Relaxed structures from a DFT study of P substituting for Ni at the Σ5 (210)[001] symmetric tilt grain boundary in CsCl-type NiAl

They can include metastable forms and reference structures, such as a clean host or a free molecule. Learned potentials proposed many of the starting structures, and made any amorphous part.

A slab (Al88Ni87P), relaxed in r2SCAN with the first 24 atoms held:
176
Lattice="5.7275 6.4036 0 -5.7275 6.4036 0 0 0 40.62" pbc="T T F"
Ni -2.148 4.039 18.481
Ni 0.717 4.04 18.481
Ni 3.581 4.039 18.481
Ni 0.717 10.443 18.481
Al -0.716 2.218 19.343
Al -3.579 8.622 19.343
Al -0.715 8.622 19.343
Al 2.149 8.622 19.343
Ni -5.011 6.712 19.749
Ni -2.147 6.712 19.749
Ni 0.717 6.712 19.749
Ni 3.58 6.712 19.749
Al -2.148 4.391 20.841
Al 0.717 4.391 20.841
Al 3.581 4.391 20.841
Al 0.717 10.795 20.841
Ni -3.579 6.17 21.699
Ni -0.716 6.17 21.699
Ni 2.149 6.17 21.699
Ni 5.013 6.17 21.699
Al 0.717 1.718 21.979
Al -2.147 8.121 21.979
Al 0.717 8.121 21.979
Al 3.58 8.121 21.979
Al -0.721 1.967 6.499
Al -3.585 8.37 6.499
Al -0.722 8.37 6.499
Al 2.143 8.371 6.499
Ni -5.017 6.618 7.209
Ni -2.153 6.618 7.209
Ni 0.71 6.619 7.209
Ni 3.575 6.619 7.209
Al -3.585 4.709 7.62
Al -0.721 4.71 7.62
Al 2.142 4.71 7.62
Al -0.721 11.113 7.62
Ni -2.153 2.816 8.291
Ni 0.711 2.817 8.291
Ni -2.154 9.22 8.291
Ni 0.71 9.22 8.291
Al -0.72 0.849 9.042
Al -3.584 7.253 9.042
Al -0.721 7.253 9.042
Al 2.143 7.253 9.042
Ni -2.152 5.292 9.627
Ni 0.712 5.292 9.627
Ni 3.576 5.292 9.627
Ni 0.712 11.695 9.627
Al -0.719 3.387 10.253
Al 2.144 3.387 10.253
Al -0.72 9.79 10.252
Al 2.144 9.79 10.252
Ni 0.713 1.476 10.948
Ni -2.151 7.88 10.948
Ni 0.712 7.88 10.947
Ni 3.576 7.88 10.948
Al -3.582 5.948 11.554
Al -0.719 5.948 11.554
Al 2.145 5.948 11.554
Al 5.009 5.948 11.554
Ni -2.15 4.03 12.176
Ni 0.714 4.03 12.176
Ni 3.578 4.03 12.176
Ni 0.714 10.434 12.176
Al -0.718 2.106 12.847
Al -3.582 8.51 12.847
Al -0.718 8.51 12.847
Al 2.146 8.51 12.847
Ni -5.013 6.576 13.492
Ni -2.149 6.575 13.492
Ni 0.715 6.575 13.492
Ni 3.579 6.575 13.492
Al -3.581 4.659 14.109
Al -0.717 4.659 14.109
Al 2.147 4.659 14.109
Al -0.717 11.063 14.109
Ni -2.149 2.73 14.76
Ni 0.715 2.73 14.759
Ni -2.148 9.133 14.76
Ni 0.715 9.133 14.759
Al -0.716 0.829 15.414
Al -3.58 7.232 15.414
Al -0.716 7.232 15.414
Al 2.147 7.232 15.414
Ni -2.148 5.319 16.038
Ni 0.716 5.319 16.038
Ni 3.58 5.319 16.037
Ni 0.716 11.723 16.038
Al -0.716 3.388 16.643
Al 2.148 3.388 16.643
Al -0.715 9.792 16.643
Al 2.148 9.792 16.643
Ni 0.716 1.502 17.354
Ni -2.148 7.905 17.354
Ni 0.716 7.905 17.355
Ni 3.58 7.906 17.354
Al -3.579 5.962 17.973
Al -0.716 5.962 17.973
Al 2.149 5.962 17.973
Al 5.012 5.962 17.973
Ni -0.716 3.611 22.732
Ni 2.149 3.61 22.731
Ni -0.714 10.011 22.729
Ni 2.149 10.013 22.73
Al -2.149 5.536 23.484
Al 0.717 5.537 23.482
Al 3.582 5.534 23.484
Al 0.716 11.939 23.485
Ni -0.718 1.116 24.01
Ni -3.581 7.52 24.011
Ni -0.716 7.521 24.012
Ni 2.151 7.52 24.011
Al -2.148 2.992 24.674
Al 0.714 2.99 24.672
Al -2.148 9.395 24.673
Al 0.719 9.395 24.674
Ni -3.58 4.894 25.371
Ni -0.715 4.892 25.361
Ni 2.145 4.888 25.362
Ni -0.716 11.29 25.369
Al -5.017 6.832 25.958
Al -2.148 6.836 25.954
Al 0.718 6.835 25.954
Al 3.58 6.83 25.958
Ni -0.72 2.333 26.589
Ni -3.587 8.737 26.583
Ni -0.714 8.74 26.589
Ni 2.154 8.737 26.59
Al -2.144 4.258 27.267
Al 0.71 4.256 27.266
Al 3.575 4.256 27.266
Al 0.717 10.659 27.27
Ni -3.576 6.193 27.879
Ni -0.713 6.2 27.874
Ni 2.143 6.192 27.886
Ni 5.003 6.187 27.895
Al 0.706 1.703 28.526
Al -2.153 8.117 28.515
Al 0.723 8.116 28.522
Al 3.58 8.107 28.532
Ni -0.72 3.619 29.191
Ni 2.134 3.623 29.175
Ni -0.718 10.028 29.193
Ni 2.159 10.026 29.187
Al 0.707 5.55 29.805
Al 3.566 5.544 29.816
Al -2.138 5.55 29.803
Al 0.717 11.95 29.797
Ni -3.581 7.457 30.42
Ni -0.716 7.483 30.418
Ni -0.736 1.044 30.463
Ni 2.152 7.458 30.451
Al -2.151 2.984 31.128
Al 0.721 2.981 31.108
Al -2.157 9.4 31.1
Al 0.725 9.402 31.106
Ni -3.57 4.937 31.704
Ni -0.711 4.895 31.723
Ni 2.121 4.926 31.72
Ni -0.718 11.319 31.718
Al -5.051 6.823 32.349
Al 0.675 6.907 32.346
Al -2.133 6.902 32.355
Al 3.61 6.869 32.474
Ni -0.692 2.404 33.045
Ni -3.564 8.805 33.038
Ni 2.142 8.78 32.985
Ni -0.711 8.871 33.008
Al -2.167 4.294 33.72
Al 3.541 4.33 33.66
Al 0.766 10.713 33.673
Al 0.7 4.263 33.778
Ni -0.725 6.188 34.116
Ni 2 6.197 34.092
Ni -3.58 6.309 34.125
P 0.73 1.547 34.552

A slab (Al88Ni87P), relaxed in r2SCAN with the first 24 atoms held:
176
Lattice="5.7275 6.4036 0 -5.7275 6.4036 0 0 0 40.62" pbc="T T F"
Ni -2.148 4.039 18.481
Ni 0.717 4.04 18.481
Ni 3.581 4.039 18.481
Ni 0.717 10.443 18.481
Al -0.716 2.218 19.343
Al -3.579 8.622 19.343
Al -0.715 8.622 19.343
Al 2.149 8.622 19.343
Ni -5.011 6.712 19.749
Ni -2.147 6.712 19.749
Ni 0.717 6.712 19.749
Ni 3.58 6.712 19.749
Al -2.148 4.391 20.841
Al 0.717 4.391 20.841
Al 3.581 4.391 20.841
Al 0.717 10.795 20.841
Ni -3.579 6.17 21.699
Ni -0.716 6.17 21.699
Ni 2.149 6.17 21.699
Ni 5.013 6.17 21.699
Al 0.717 1.718 21.979
Al -2.147 8.121 21.979
Al 0.717 8.121 21.979
Al 3.58 8.121 21.979
Al -0.721 1.969 6.498
Al -3.585 8.372 6.498
Al -0.722 8.372 6.498
Al 2.143 8.372 6.498
Ni -5.017 6.62 7.208
Ni -2.153 6.62 7.208
Ni 0.71 6.62 7.208
Ni 3.574 6.62 7.208
Al -3.585 4.711 7.619
Al -0.721 4.711 7.619
Al 2.142 4.711 7.619
Al -0.722 11.115 7.619
Ni -2.153 2.818 8.29
Ni 0.711 2.818 8.29
Ni -2.154 9.222 8.29
Ni 0.71 9.222 8.289
Al -0.721 0.851 9.041
Al -3.584 7.254 9.041
Al -0.721 7.254 9.041
Al 2.143 7.255 9.041
Ni -2.152 5.293 9.626
Ni 0.712 5.294 9.626
Ni 3.576 5.294 9.626
Ni 0.712 11.697 9.626
Al -0.72 3.388 10.252
Al 2.144 3.388 10.252
Al -0.72 9.792 10.252
Al 2.144 9.792 10.252
Ni 0.712 1.478 10.947
Ni -2.151 7.881 10.947
Ni 0.712 7.881 10.947
Ni 3.576 7.881 10.947
Al -3.583 5.949 11.553
Al -0.719 5.949 11.553
Al 2.145 5.949 11.553
Al 5.009 5.949 11.553
Ni -2.15 4.031 12.175
Ni 0.714 4.031 12.175
Ni 3.578 4.031 12.175
Ni 0.714 10.435 12.175
Al -0.718 2.107 12.847
Al -3.582 8.511 12.847
Al -0.718 8.51 12.847
Al 2.146 8.51 12.847
Ni -5.013 6.576 13.492
Ni -2.149 6.576 13.492
Ni 0.715 6.576 13.492
Ni 3.579 6.576 13.492
Al -3.581 4.66 14.109
Al -0.717 4.66 14.109
Al 2.147 4.66 14.109
Al -0.717 11.063 14.109
Ni -2.148 2.73 14.76
Ni 0.715 2.731 14.759
Ni -2.149 9.134 14.76
Ni 0.715 9.134 14.759
Al -0.716 0.829 15.414
Al -3.58 7.233 15.414
Al -0.716 7.233 15.414
Al 2.147 7.233 15.414
Ni -2.148 5.319 16.037
Ni 0.715 5.319 16.037
Ni 3.58 5.32 16.037
Ni 0.716 11.723 16.038
Al -0.716 3.389 16.643
Al 2.148 3.389 16.643
Al -0.715 9.792 16.642
Al 2.148 9.792 16.642
Ni 0.716 1.502 17.355
Ni -2.148 7.906 17.354
Ni 0.716 7.906 17.353
Ni 3.58 7.906 17.354
Al -3.579 5.962 17.973
Al -0.716 5.962 17.973
Al 2.148 5.963 17.973
Al 5.012 5.962 17.973
Ni -0.714 3.609 22.727
Ni 2.148 3.611 22.729
Ni -0.715 10.013 22.729
Ni 2.15 10.013 22.729
Al -2.147 5.535 23.485
Al 0.717 5.537 23.486
Al 3.581 5.536 23.486
Al 0.716 11.94 23.483
Ni -0.715 1.119 24.013
Ni -3.58 7.521 24.011
Ni -0.718 7.518 24.009
Ni 2.15 7.52 24.012
Al -2.146 2.995 24.672
Al 0.716 2.996 24.672
Al -2.147 9.396 24.671
Al 0.715 9.394 24.67
Ni -3.585 4.888 25.363
Ni -0.717 4.899 25.375
Ni 2.151 4.892 25.372
Ni -0.713 11.292 25.37
Al -5.012 6.834 25.958
Al -2.153 6.834 25.958
Al 0.715 6.835 25.958
Al 3.584 6.834 25.958
Ni -0.713 2.339 26.583
Ni -3.581 8.742 26.579
Ni -0.719 8.741 26.58
Ni 2.147 8.74 26.578
Al -2.156 4.26 27.268
Al 0.718 4.26 27.272
Al 3.585 4.258 27.275
Al 0.712 10.659 27.276
Ni -3.586 6.198 27.894
Ni -0.73 6.2 27.897
Ni 2.155 6.196 27.884
Ni 5.02 6.196 27.894
Al 0.724 1.716 28.523
Al -2.16 8.122 28.515
Al 0.713 8.115 28.509
Al 3.581 8.115 28.513
Ni -0.726 3.62 29.181
Ni 2.161 3.628 29.201
Ni -0.721 10.021 29.215
Ni 2.139 10.02 29.189
Al -2.168 5.543 29.825
Al 0.71 5.547 29.786
Al 3.583 5.549 29.814
Al 0.727 11.951 29.816
Ni -0.709 1.059 30.424
Ni -0.741 7.462 30.395
Ni 2.15 7.473 30.413
Ni -3.569 7.48 30.458
Al -2.146 2.993 31.106
Al 0.693 3.008 31.087
Al 0.709 9.377 31.131
Al -2.123 9.383 31.174
Ni -0.727 4.945 31.718
Ni 2.132 4.925 31.705
Ni -0.696 11.31 31.713
Ni -3.599 4.879 31.75
Al 0.691 6.878 32.266
Al -5.026 6.865 32.37
Al -2.13 6.938 32.438
Al 3.594 6.86 32.373
Ni 2.037 2.398 32.949
Ni -0.717 2.395 32.975
Ni 2.224 8.768 33.047
Al -2.117 4.317 33.719
Al 0.71 4.279 33.73
Al 3.505 4.269 33.659
Al 0.708 10.559 33.753
Ni 5.033 6.043 34.096
Ni -3.625 6.152 34.108
Ni -0.608 6.268 34.149
Ni 2.065 6.287 34.11
P 0.693 8.012 34.514

A slab (Al88Ni87P), relaxed in r2SCAN with the first 24 atoms held:
176
Lattice="5.7275 6.4036 0 -5.7275 6.4036 0 0 0 40.62" pbc="T T F"
Ni -2.148 4.039 18.481
Ni 0.717 4.04 18.481
Ni 3.581 4.039 18.481
Ni 0.717 10.443 18.481
Al -0.716 2.218 19.343
Al -3.579 8.622 19.343
Al -0.715 8.622 19.343
Al 2.149 8.622 19.343
Ni -5.011 6.712 19.749
Ni -2.147 6.712 19.749
Ni 0.717 6.712 19.749
Ni 3.58 6.712 19.749
Al -2.148 4.391 20.841
Al 0.717 4.391 20.841
Al 3.581 4.391 20.841
Al 0.717 10.795 20.841
Ni -3.579 6.17 21.699
Ni -0.716 6.17 21.699
Ni 2.149 6.17 21.699
Ni 5.013 6.17 21.699
Al 0.717 1.718 21.979
Al -2.147 8.121 21.979
Al 0.717 8.121 21.979
Al 3.58 8.121 21.979
Al -0.721 1.969 6.498
Al -3.585 8.373 6.498
Al -0.721 8.373 6.498
Al 2.142 8.373 6.498
Ni -5.017 6.621 7.208
Ni -2.153 6.621 7.208
Ni 0.71 6.621 7.208
Ni 3.574 6.621 7.208
Al -3.585 4.712 7.619
Al -0.721 4.712 7.619
Al 2.142 4.712 7.619
Al -0.721 11.115 7.619
Ni -2.153 2.819 8.289
Ni 0.71 2.819 8.289
Ni -2.154 9.222 8.289
Ni 0.71 9.222 8.289
Al -0.721 0.851 9.041
Al -3.584 7.255 9.041
Al -0.721 7.255 9.041
Al 2.143 7.255 9.041
Ni -2.152 5.294 9.626
Ni 0.712 5.294 9.626
Ni 3.576 5.294 9.626
Ni 0.712 11.697 9.626
Al -0.72 3.389 10.251
Al 2.144 3.389 10.251
Al -0.72 9.792 10.251
Al 2.144 9.792 10.251
Ni 0.712 1.478 10.947
Ni -2.151 7.881 10.947
Ni 0.712 7.881 10.947
Ni 3.576 7.881 10.946
Al -3.582 5.95 11.553
Al -0.719 5.95 11.553
Al 2.145 5.95 11.553
Al 5.009 5.95 11.553
Ni -2.15 4.031 12.175
Ni 0.714 4.032 12.175
Ni 3.578 4.032 12.175
Ni 0.714 10.435 12.175
Al -0.718 2.107 12.846
Al -3.582 8.511 12.847
Al -0.718 8.511 12.847
Al 2.146 8.511 12.847
Ni -5.013 6.576 13.492
Ni -2.149 6.576 13.491
Ni 0.715 6.576 13.492
Ni 3.578 6.576 13.492
Al -3.581 4.66 14.109
Al -0.717 4.66 14.109
Al 2.147 4.66 14.109
Al -0.717 11.063 14.109
Ni -2.148 2.73 14.759
Ni 0.715 2.73 14.759
Ni -2.148 9.134 14.759
Ni 0.715 9.134 14.759
Al -0.716 0.829 15.414
Al -3.58 7.233 15.414
Al -0.716 7.233 15.414
Al 2.147 7.233 15.414
Ni -2.148 5.319 16.037
Ni 0.716 5.319 16.037
Ni 3.58 5.319 16.037
Ni 0.716 11.723 16.037
Al -0.716 3.389 16.642
Al 2.148 3.388 16.643
Al -0.715 9.792 16.643
Al 2.148 9.792 16.642
Ni 0.716 1.502 17.354
Ni -2.147 7.906 17.354
Ni 0.716 7.906 17.354
Ni 3.58 7.906 17.354
Al -3.579 5.963 17.973
Al -0.716 5.962 17.973
Al 2.148 5.963 17.973
Al 5.012 5.963 17.973
Ni -0.716 3.608 22.73
Ni 2.149 3.608 22.728
Ni -0.713 10.014 22.729
Ni 2.149 10.013 22.729
Al -2.147 5.534 23.482
Al 0.717 5.533 23.482
Al 3.58 5.534 23.482
Al 0.717 11.94 23.481
Ni -0.718 1.113 24.013
Ni -3.58 7.516 24.014
Ni -0.713 7.515 24.017
Ni 2.149 7.514 24.016
Al -2.15 2.988 24.671
Al 0.715 2.988 24.669
Al -2.146 9.391 24.666
Al 0.718 9.391 24.668
Ni -3.583 4.888 25.361
Ni -0.717 4.882 25.36
Ni 2.151 4.881 25.361
Ni -0.715 11.292 25.361
Al -5.015 6.83 25.956
Al -2.149 6.822 25.958
Al 0.719 6.817 25.963
Al 3.579 6.825 25.962
Ni -0.72 2.334 26.582
Ni -3.577 8.735 26.573
Ni -0.711 8.719 26.563
Ni 2.143 8.728 26.582
Al -2.158 4.252 27.263
Al 0.72 4.253 27.264
Al 3.588 4.251 27.266
Al 0.709 10.651 27.264
Ni -3.591 6.192 27.886
Ni -0.721 6.177 27.899
Ni 2.155 6.181 27.907
Ni 5.013 6.187 27.895
Al 0.715 1.715 28.51
Al -2.144 8.112 28.501
Al 0.709 8.096 28.523
Al 3.574 8.108 28.515
Ni -0.723 3.625 29.171
Ni 2.166 3.629 29.183
Ni -0.71 10.007 29.185
Ni 2.123 10.012 29.181
Al -2.172 5.539 29.804
Al 0.715 5.544 29.814
Al 3.607 5.536 29.838
Al 0.707 11.944 29.815
Ni -0.719 1.077 30.425
Ni 2.157 7.449 30.441
Ni -3.568 7.485 30.401
Ni -0.756 7.46 30.446
Al -2.154 2.987 31.085
Al 0.714 3.021 31.09
Al -2.145 9.409 31.106
Al 0.71 9.359 31.11
Ni -3.604 4.887 31.715
Ni -0.755 4.931 31.691
Ni 2.168 4.932 31.737
Ni -0.648 11.315 31.834
Al -5.004 6.925 32.286
Al -2.222 6.836 32.423
Al 3.631 6.83 32.411
Al 0.68 6.852 32.352
Ni -0.726 2.414 32.927
Ni 2.131 2.393 32.947
Ni 2.213 8.68 32.944
Ni -0.777 8.72 32.958
Al -2.166 4.243 33.705
Al 0.683 4.25 33.705
Al 3.556 4.22 33.708
Al 0.774 10.366 33.724
Ni -3.823 6.035 34.093
Ni -0.742 6.152 34.118
Ni 2.052 6.157 34.086
P 5.284 5.992 34.267

A slab (Al88Ni87P), relaxed in r2SCAN with the first 24 atoms held:
176
Lattice="5.7275 6.4036 0 -5.7275 6.4036 0 0 0 40.62" pbc="T T F"
Ni -2.148 4.039 18.481
Ni 0.717 4.04 18.481
Ni 3.581 4.039 18.481
Ni 0.717 10.443 18.481
Al -0.716 2.218 19.343
Al -3.579 8.622 19.343
Al -0.715 8.622 19.343
Al 2.149 8.622 19.343
Ni -5.011 6.712 19.749
Ni -2.147 6.712 19.749
Ni 0.717 6.712 19.749
Ni 3.58 6.712 19.749
Al -2.148 4.391 20.841
Al 0.717 4.391 20.841
Al 3.581 4.391 20.841
Al 0.717 10.795 20.841
Ni -3.579 6.17 21.699
Ni -0.716 6.17 21.699
Ni 2.149 6.17 21.699
Ni 5.013 6.17 21.699
Al 0.717 1.718 21.979
Al -2.147 8.121 21.979
Al 0.717 8.121 21.979
Al 3.58 8.121 21.979
P 5.008 6.126 5.577
Al -0.72 1.944 6.496
Al -3.481 8.427 6.515
Al -0.721 8.418 6.475
Al 2.04 8.427 6.514
Ni -4.838 6.616 7.116
Ni 3.396 6.615 7.113
Ni -2.091 6.625 7.229
Ni 0.651 6.624 7.229
Al -3.555 4.707 7.645
Al -0.721 4.691 7.617
Al 2.115 4.707 7.645
Al -0.72 11.145 7.587
Ni -2.158 2.8 8.239
Ni 0.717 2.799 8.239
Ni -2.112 9.258 8.34
Ni 0.67 9.258 8.339
Al -0.72 0.827 8.988
Al -3.563 7.259 9.05
Al 2.124 7.258 9.049
Al -0.72 7.271 9.07
Ni -2.128 5.282 9.633
Ni 0.689 5.281 9.633
Ni 3.579 5.297 9.618
Ni 0.71 11.7 9.618
Al -0.719 3.366 10.235
Al 2.13 3.39 10.254
Al -0.719 9.809 10.293
Al 2.159 9.794 10.253
Ni 0.705 1.464 10.931
Ni -2.159 7.893 10.949
Ni 0.722 7.893 10.948
Ni 3.584 7.867 10.93
Al -3.578 5.949 11.55
Al 2.141 5.949 11.55
Al 5.009 5.949 11.554
Al -0.718 5.958 11.561
Ni -2.139 4.031 12.176
Ni 0.702 4.031 12.176
Ni 3.565 4.04 12.178
Ni 0.728 10.444 12.178
Al -0.718 2.099 12.838
Al -3.589 8.512 12.844
Al 2.153 8.512 12.844
Al -0.718 8.516 12.85
Ni -5.01 6.572 13.493
Ni -2.151 6.585 13.493
Ni 0.717 6.584 13.493
Ni 3.575 6.572 13.493
Al -3.574 4.661 14.11
Al -0.717 4.665 14.111
Al 2.14 4.66 14.11
Al -0.717 11.062 14.108
Ni -2.143 2.729 14.755
Ni 0.71 2.729 14.756
Ni -2.151 9.137 14.758
Ni 0.719 9.136 14.758
Al -0.716 0.826 15.412
Al -3.58 7.234 15.415
Al -0.716 7.237 15.414
Al 2.148 7.234 15.415
Ni -2.147 5.321 16.04
Ni 0.715 5.322 16.041
Ni 3.579 5.317 16.038
Ni 0.717 11.721 16.037
Al -0.716 3.39 16.643
Al 2.146 3.388 16.642
Al -0.715 9.791 16.642
Al 2.15 9.792 16.642
Ni 0.715 1.502 17.352
Ni -2.148 7.905 17.355
Ni 0.717 7.905 17.356
Ni 3.581 7.906 17.353
Al -3.579 5.962 17.974
Al -0.715 5.963 17.974
Al 2.149 5.962 17.974
Al 5.012 5.962 17.973
Ni -0.715 3.611 22.732
Ni 2.149 3.609 22.73
Ni -0.715 10.011 22.729
Ni 2.15 10.012 22.73
Al -2.148 5.535 23.483
Al 0.718 5.535 23.483
Al 3.582 5.534 23.483
Al 0.715 11.937 23.483
Ni -0.716 1.115 24.011
Ni -3.584 7.518 24.012
Ni -0.716 7.518 24.015
Ni 2.153 7.518 24.012
Al -2.146 2.99 24.674
Al 0.714 2.99 24.674
Al -2.15 9.391 24.672
Al 0.719 9.391 24.672
Ni -3.583 4.888 25.363
Ni -0.716 4.892 25.363
Ni 2.151 4.887 25.363
Ni -0.716 11.284 25.362
Al -5.019 6.829 25.958
Al -2.155 6.831 25.954
Al 0.722 6.831 25.954
Al 3.586 6.828 25.958
Ni -0.716 2.333 26.596
Ni -3.589 8.733 26.588
Ni -0.716 8.731 26.585
Ni 2.156 8.733 26.588
Al -2.15 4.257 27.264
Al 0.716 4.257 27.264
Al 3.58 4.252 27.266
Al 0.713 10.655 27.266
Ni -3.593 6.191 27.884
Ni -0.717 6.198 27.87
Ni 2.158 6.191 27.885
Ni 5.01 6.186 27.901
Al 0.705 1.702 28.536
Al -2.162 8.109 28.517
Al 0.727 8.109 28.517
Al 3.588 8.105 28.536
Ni -0.718 3.627 29.181
Ni 2.146 3.621 29.179
Ni -0.718 10.009 29.187
Ni 2.146 10.024 29.179
Al 3.584 5.538 29.821
Al -2.151 5.552 29.79
Al 0.714 5.552 29.79
Al 0.707 11.942 29.821
Ni 2.161 7.45 30.441
Ni -3.598 7.45 30.441
Ni -0.718 7.479 30.405
Ni -0.719 1.034 30.494
Al -2.163 2.986 31.097
Al 0.725 2.986 31.097
Al -2.159 9.393 31.112
Al 0.721 9.393 31.112
Ni -3.57 4.934 31.7
Ni -0.719 4.921 31.679
Ni 2.13 4.934 31.7
Ni -0.72 11.312 31.755
Al -2.119 6.899 32.337
Al 0.68 6.899 32.337
Al -5.045 6.843 32.484
Al 3.607 6.843 32.485
Ni -0.719 2.405 32.902
Ni -3.605 8.751 32.977
Ni 2.166 8.751 32.977
Ni -0.72 8.852 33.021
Al -2.122 4.219 33.705
Al 0.683 4.218 33.706
Al 3.502 4.267 33.664
Al 0.787 10.67 33.664
Ni -3.427 6.155 34.089
Ni -0.719 6.164 34.1
Ni 1.988 6.155 34.09
